Relaxed point defects in La3IrGe2 (Pnma)

Each is one defect in a periodic cell, named by the atoms that it adds and removes. Nearby atoms may have rearranged, and its site needn't be the most stable one. Unless it was free, the lattice is the bulk crystal's, which may come from another functional.

One La vacancy (Ge24Ir12La35), relaxed in PBEsol:
71
Lattice="0 0 11.4422 12.1969 0 11.4422 0 13.2142 22.8844" pbc="T T T"
Ir 1.51 1.101 4.139
Ge 5.707 1.101 9.259
Ge 2.43 3.313 11.343
Ge 9.758 1.101 11.472
La 4.534 1.101 11.996
La 0.662 5.494 12.831
La 0.649 1.101 12.86
Ir 7.599 1.101 12.966
Ge 6.282 3.3 13.611
La 3.331 3.365 14.794
Ge 0.186 3.302 15.01
Ge 0.195 7.708 14.953
Ir 1.499 5.507 15.63
La 6.755 1.101 15.728
La 10.709 1.101 16.533
Ge 3.759 1.101 16.863
Ge 3.627 5.487 17.146
Ge 8.488 3.306 17.22
La 1.478 3.189 17.841
La 1.417 7.708 17.788
La 5.42 7.708 18.544
La 5.359 3.269 18.574
Ir 10.634 3.313 18.728
Ge 11.891 1.101 19.322
La 8.773 1.101 19.491
La 8.849 5.508 19.491
La 2.757 5.513 20.557
La 2.757 9.903 20.557
Ge 5.907 5.504 20.676
Ir 4.582 3.379 21.332
Ir 4.607 7.708 21.308
La 11.566 3.261 21.474
La 7.514 3.298 22.256
La 7.561 7.708 22.257
Ge 2.438 7.708 22.833
Ge 9.782 5.493 22.907
La 4.673 5.521 23.492
La 4.673 9.896 23.492
La 0.662 9.923 24.273
Ir 7.633 5.508 24.423
Ir 7.633 9.909 24.423
Ge 6.309 7.708 25.085
La 9.432 3.302 25.185
La 9.453 7.708 25.197
La 3.331 12.052 26.236
La 3.33 7.708 26.308
Ge 0.186 12.114 26.452
Ir 1.499 9.91 27.073
La 6.759 5.491 27.203
La 6.759 9.925 27.203
La 10.746 5.484 27.984
La 10.746 9.932 27.984
Ge 8.531 7.708 28.634
Ge 3.627 9.929 28.588
La 1.478 12.227 29.283
La 5.359 12.147 30.016
Ir 10.69 7.708 30.158
Ge 11.993 5.474 30.785
Ge 11.993 9.942 30.785
La 8.849 9.908 30.933
Ge 5.907 9.912 32.118
Ir 4.582 12.037 32.774
La 11.545 7.708 32.912
La 11.566 12.156 32.916
La 7.514 12.119 33.698
Ge 2.43 12.104 34.227
Ge 9.782 9.923 34.349
Ge 6.282 12.116 36.496
La 9.432 12.115 36.627
Ge 8.488 12.111 40.105
Ir 10.634 12.104 41.612
